Relaxed surfaces of Zr2N (P42/mnm)

Miller indices refer to the conventional cell with roughly a = 5.3 Å, c = 3.3 Å. A slab's termination, or an adsorbate's site, needn't be the most stable one. Unless it was free, the lattice is the bulk crystal's, which may come from another functional.

A (110) slab (8 N and 16 Zr atoms), relaxed in PBEsol:
24
Lattice="3.2745 0 0 0 7.5906 0 0 0 29.4813" pbc="T T F"
Zr 0 0 7.659
Zr 1.637 2.277 9.036
N 0 3.795 8.997
Zr 1.637 5.314 9.036
N 1.637 0 9.075
Zr 0 0 10.606
Zr 0 3.795 11.303
N 0 0 12.846
N 1.637 3.795 12.835
Zr 1.637 1.548 12.851
Zr 1.637 6.043 12.851
Zr 0 3.795 14.382
Zr 0 0 15.099
N 1.637 0 16.646
Zr 1.637 2.248 16.631
N 0 3.795 16.635
Zr 1.637 5.343 16.631
Zr 0 0 18.178
Zr 0 3.795 18.876
Zr 1.637 1.518 20.445
N 1.637 3.795 20.407
Zr 1.637 6.072 20.445
N 0 0 20.484
Zr 0 3.795 21.822

A (210) slab (10 N and 20 Zr atoms), relaxed in PBEsol with the first 10 atoms held:
30
Lattice="3.2745 0 0 0 12.0018 0 0 0 26.2911" pbc="T T F"
N 0 9.601 11.101
Zr 0 5.512 11.369
Zr 1.637 11.07 11.59
N 1.637 1.2 12.301
Zr 1.637 3.332 13.012
Zr 0 8.891 13.233
N 0 4.801 13.501
Zr 0 0.711 13.769
Zr 1.637 6.269 13.99
N 1.637 8.401 14.701
N 1.637 10.89 8.047
Zr 1.637 0.895 8.384
N 0 2.343 8.607
Zr 0 6.577 8.582
Zr 0 9.978 8.857
Zr 1.637 3.848 9.129
N 1.637 5.998 9.887
Zr 1.637 8.09 10.743
Zr 0 1.759 10.871
Zr 1.637 10.52 15.523
Zr 0 4.194 15.69
N 0 0.006 15.892
Zr 0 7.839 16.129
Zr 1.637 1.541 16.319
N 1.637 3.676 17.16
Zr 1.637 5.848 17.947
Zr 0 11.638 18.04
N 0 7.41 18.401
Zr 0 3.104 18.465
Zr 1.637 8.851 18.543

A (101) slab (10 N and 20 Zr atoms), relaxed in PBEsol:
30
Lattice="5.3674 0 0 0 6.2874 0 0 0 27.837" pbc="T T F"
Zr 3.715 2.869 7.772
Zr 4.336 6.012 7.772
N 0.005 1.619 8.316
N 2.679 4.762 8.316
Zr 1.7 0.399 9.1
Zr 0.983 3.543 9.1
Zr 4.324 1.519 10.369
Zr 3.727 4.662 10.369
N 2.667 0.245 11.129
N 0.017 3.389 11.129
Zr 1.638 2.088 11.927
Zr 1.046 5.232 11.927
Zr 3.732 0.141 13.126
Zr 4.319 3.284 13.126
N 2.684 1.973 13.919
N 0 5.116 13.919
Zr 1.048 0.661 14.711
Zr 1.636 3.804 14.711
Zr 3.729 1.857 15.91
Zr 4.322 5.001 15.91
N 5.35 0.556 16.708
N 2.701 3.7 16.708
Zr 1.043 2.426 17.468
Zr 1.641 5.57 17.468
Zr 4.384 0.402 18.737
Zr 3.667 3.546 18.737
N 5.363 2.327 19.521
N 2.689 5.47 19.521
Zr 1.652 1.076 20.065
Zr 1.031 4.22 20.065

A (111) slab (20 N and 40 Zr atoms), relaxed in PBEsol:
60
Lattice="6.2874 0 0 2.8766 12.1034 0 0 0 27.3965" pbc="T T F"
N 6.264 0.019 7.953
Zr 3.147 2.274 8.634
N 1.428 3.606 8.638
Zr 7.767 8.266 8.641
N 6.082 9.658 8.625
Zr 6.307 1.903 8.759
Zr 4.664 7.969 8.83
Zr 7.404 11.441 8.838
Zr 2.769 5.355 8.912
Zr 4.312 11.033 8.933
Zr 6.01 5.046 9.012
N 4.579 1.259 9.983
N 2.889 7.303 9.983
Zr 1.504 3.571 11.025
Zr 6.083 9.594 11.002
Zr 2.796 0.674 11.226
Zr 4.638 3.184 11.184
N 6.006 4.96 11.216
Zr 7.398 6.717 11.247
Zr 2.932 9.241 11.156
N 4.305 11.015 11.18
Zr 5.947 0.293 11.493
Zr 4.254 6.345 11.45
N 2.882 2.578 12.474
N 7.462 8.629 12.476
Zr 6.076 4.871 13.477
Zr 4.378 10.917 13.465
N 6.02 0.202 13.698
Zr 1.111 1.987 13.725
Zr 2.936 4.483 13.675
N 4.315 6.254 13.698
Zr 5.694 8.025 13.722
Zr 7.519 10.521 13.672
Zr 4.252 1.59 13.931
Zr 2.553 7.636 13.92
N 1.167 3.879 14.921
N 5.747 9.93 14.922
Zr 6.094 0.111 15.904
Zr 4.376 6.163 15.946
Zr 7.52 5.791 16.149
N 4.324 1.492 16.216
Zr 5.698 3.267 16.24
N 2.623 7.548 16.18
Zr 3.991 9.324 16.213
Zr 5.834 11.834 16.17
Zr 2.547 2.914 16.394
Zr 7.126 8.937 16.372
N 5.741 5.205 17.414
N 4.051 11.249 17.414
Zr 2.62 7.462 18.384
Zr 4.317 1.474 18.463
Zr 5.861 7.153 18.484
Zr 1.226 1.067 18.559
Zr 3.966 4.539 18.566
Zr 8.61 10.605 18.638
N 2.547 2.849 18.772
Zr 7.15 4.242 18.755
N 7.201 8.902 18.759
Zr 5.483 10.234 18.763
N 5.777 0.386 19.443

A (301) slab (14 N and 28 Zr atoms), relaxed in PBEsol:
42
Lattice="5.3674 0 0 0 11.1943 0 0 0 24.771" pbc="T T F"
Zr 1.597 4.928 7.658
Zr 1.086 10.525 7.658
Zr 3.855 1.449 7.76
Zr 4.196 7.046 7.76
N 2.709 3.191 7.852
N 5.342 8.788 7.852
N 5.313 0.364 9.134
N 2.738 5.961 9.134
Zr 1.222 2.227 9.184
Zr 1.462 7.824 9.184
Zr 4.062 4.13 9.261
Zr 3.989 9.727 9.261
N 0.055 3.209 10.812
Zr 1.277 5.107 10.768
N 2.629 8.806 10.812
Zr 1.406 10.704 10.768
Zr 4.155 1.324 10.855
Zr 3.896 6.921 10.855
Zr 1.497 2.35 12.342
Zr 1.187 7.947 12.342
N 2.684 0.45 12.386
Zr 4.181 4.148 12.429
N 0 6.047 12.386
Zr 3.87 9.745 12.429
Zr 1.472 5.173 13.916
Zr 1.212 10.77 13.916
Zr 3.961 1.39 14.003
N 2.739 3.288 13.959
Zr 4.09 6.987 14.003
N 5.312 8.886 13.959
Zr 1.378 2.368 15.51
Zr 1.306 7.965 15.51
N 0.054 0.536 15.637
Zr 3.906 4.271 15.587
N 2.63 6.133 15.637
Zr 4.145 9.868 15.587
N 0.025 3.307 16.919
N 2.659 8.904 16.919
Zr 1.171 5.048 17.011
Zr 1.512 10.645 17.011
Zr 4.281 1.57 17.113
Zr 3.77 7.167 17.113

A (211) slab (12 N and 24 Zr atoms), relaxed in PBEsol:
36
Lattice="6.2874 0 0 2.8766 7.7502 0 0 0 25.8262" pbc="T T F"
Zr 2.657 2.125 7.536
N 1.476 0.224 8.025
Zr 5.964 1.398 7.971
N 2.792 4.075 8.201
Zr 6.21 6.859 8.354
Zr 3.081 6.195 8.718
Zr 7.33 3.93 9.41
Zr 4.198 3.494 9.804
N 6.019 2.19 9.992
N 7.513 6.097 9.969
Zr 1.614 0.919 10.238
Zr 4.749 0.475 10.675
Zr 5.628 5.938 11.251
Zr 2.467 5.496 11.77
N 4.315 4.217 11.919
N 2.887 0.328 11.967
Zr 6.148 2.919 12.135
Zr 3.005 2.492 12.578
Zr 1.042 0.156 13.248
Zr 7.064 7.479 13.692
N 1.16 2.32 13.859
N 2.61 6.181 13.907
Zr 4.457 4.903 14.056
Zr 7.584 4.461 14.575
Zr 5.586 2.173 15.151
Zr 2.434 1.729 15.588
N 4.316 0.458 15.834
N 5.699 4.302 15.857
Zr 2.727 6.904 16.022
Zr 5.882 6.468 16.417
Zr 3.844 4.203 17.108
Zr 7.002 3.539 17.472
N 4.132 6.324 17.625
N 2.572 2.424 17.801
Zr 4.371 1.25 17.856
Zr 1.391 0.523 18.291

A (310) slab (14 N and 28 Zr atoms), relaxed in PBEsol with the first 15 atoms held:
42
Lattice="3.2745 0 0 0 16.9732 0 0 0 26.5682" pbc="T T F"
Zr 0 0.692 11.208
Zr 1.637 14.963 11.587
Zr 1.637 7.102 11.9
Zr 0 4.4 12.279
N 1.637 0 12.592
N 0 8.487 12.592
Zr 0 12.573 12.905
Zr 1.637 9.871 13.284
Zr 1.637 2.01 13.597
Zr 0 16.281 13.976
N 0 3.395 14.289
N 1.637 11.881 14.289
Zr 0 7.481 14.602
Zr 1.637 4.779 14.981
Zr 1.637 13.892 15.294
N 0 7.014 7.864
Zr 1.637 8.197 8.04
Zr 0 10.968 7.97
N 1.637 15.272 8.013
Zr 1.637 0.24 8.627
Zr 0 14.275 8.711
N 0 1.63 9.082
N 1.637 10.191 9.167
Zr 0 5.818 9.553
Zr 1.637 3.008 9.869
Zr 1.637 12.119 10.332
Zr 0 9.457 10.586
N 1.637 5.068 10.867
N 0 13.575 10.866
Zr 0 11.127 15.617
N 1.637 6.803 16.047
N 0 15.271 15.958
Zr 0 2.468 16.319
Zr 1.637 16.716 16.619
Zr 1.637 8.856 17.06
Zr 0 5.993 17.303
N 1.637 1.718 17.669
N 0 10.294 17.772
Zr 0 14.531 17.996
Zr 1.637 11.708 18.138
Zr 1.637 3.616 18.786
Zr 0 1.044 18.954

A (221) slab (28 N and 56 Zr atoms), relaxed in PBEsol:
84
Lattice="8.4675 0 0 1.663 13.5709 0 0 0 26.4931" pbc="T T F"
N 0.234 0.136 7.803
Zr 1.413 4.981 7.968
Zr 6.476 11.722 7.974
N 8.013 4.021 8.287
N 4.588 10.83 8.294
Zr 0.626 2.047 8.446
Zr 3.677 12.891 8.409
Zr 7.103 6.056 8.491
Zr 5.66 8.873 8.529
Zr 6.117 3.121 8.923
Zr 2.725 9.875 8.929
N 2.513 1.28 9.189
N 7.566 8.049 9.168
Zr 9.145 13.072 9.37
Zr 4.11 6.3 9.464
Zr 4.457 0.521 9.948
N 2.102 5.315 9.949
Zr 1.049 7.298 9.942
Zr 3.064 3.289 9.973
Zr 8.116 10.046 9.963
N 7.151 12.087 9.962
Zr 8.577 4.332 10.547
Zr 5.173 11.108 10.557
N 5.056 2.545 10.738
N 1.66 9.331 10.737
Zr 6.585 7.532 11.134
Zr 1.522 0.749 11.158
Zr 7.034 1.803 11.535
Zr 5.627 4.558 11.598
N 4.637 6.575 11.595
Zr 3.622 8.582 11.574
Zr 2.228 11.344 11.572
N 9.69 13.356 11.564
Zr 2.669 5.607 12.104
Zr 7.732 12.388 12.097
N 7.585 3.803 12.463
N 4.178 10.588 12.466
Zr 4.094 2.033 12.726
Zr 9.145 8.819 12.709
N 2.098 1.052 13.247
Zr 1.097 3.065 13.231
N 7.163 7.837 13.247
Zr 6.167 9.842 13.237
Zr 8.16 5.832 13.256
Zr 4.762 12.609 13.262
Zr 0.102 0.071 13.767
Zr 5.181 6.856 13.784
N 1.681 5.086 14.027
N 6.741 11.872 14.03
Zr 6.595 3.286 14.396
Zr 3.189 10.068 14.39
N 4.636 2.318 14.929
Zr 3.63 4.331 14.921
Zr 2.237 7.092 14.919
N 1.221 9.1 14.898
Zr 8.699 11.116 14.895
Zr 5.629 0.301 14.958
Zr 2.674 1.354 15.336
Zr 7.741 8.142 15.359
N 4.199 6.344 15.756
N 9.27 13.129 15.755
Zr 0.686 4.567 15.936
Zr 5.749 11.343 15.946
Zr 8.206 1.582 16.546
N 7.175 3.588 16.531
Zr 6.211 5.629 16.53
N 3.757 10.359 16.545
Zr 2.794 12.385 16.52
Zr 4.81 8.376 16.551
Zr 1.748 9.375 17.029
Zr 5.181 2.603 17.124
N 1.683 0.824 17.304
N 6.76 7.626 17.325
Zr 3.133 5.8 17.564
Zr 8.209 12.553 17.571
Zr 3.57 0.056 18.048
Zr 8.666 6.801 17.964
Zr 7.223 9.619 18.003
Zr 2.182 2.784 18.084
N 1.27 4.845 18.199
N 6.314 11.653 18.206
Zr 7.85 3.953 18.519
Zr 4.445 10.694 18.525
N 3.962 1.968 18.69

A (201) slab (10 N and 20 Zr atoms), relaxed in PBEsol:
30
Lattice="5.3674 0 0 0 8.4675 0 0 0 24.7233" pbc="T T F"
Zr 3.85 6.282 7.647
N 2.625 7.982 7.867
Zr 1.624 1.355 7.973
Zr 4.255 3.241 8.612
N 5.31 5.116 8.7
Zr 1.122 6.956 9.054
Zr 3.929 0.186 9.519
N 2.69 2.095 9.688
Zr 1.547 4.054 9.905
Zr 4.18 5.687 10.615
N 0.02 7.606 10.851
Zr 1.165 1.08 11.026
Zr 3.789 2.704 11.606
N 2.64 4.62 11.854
Zr 1.512 6.537 12.098
Zr 4.196 8.224 12.625
N 5.324 1.674 12.869
Zr 1.105 3.589 13.118
Zr 3.848 5.214 13.697
N 2.704 7.155 13.872
Zr 1.496 0.607 14.108
Zr 4.23 2.239 14.819
N 0.006 4.199 15.036
Zr 1.245 6.108 15.205
Zr 3.805 7.805 15.67
N 2.627 1.178 16.023
Zr 1.571 3.053 16.111
Zr 4.307 4.939 16.75
N 5.309 6.779 16.856
Zr 1.166 0.011 17.077
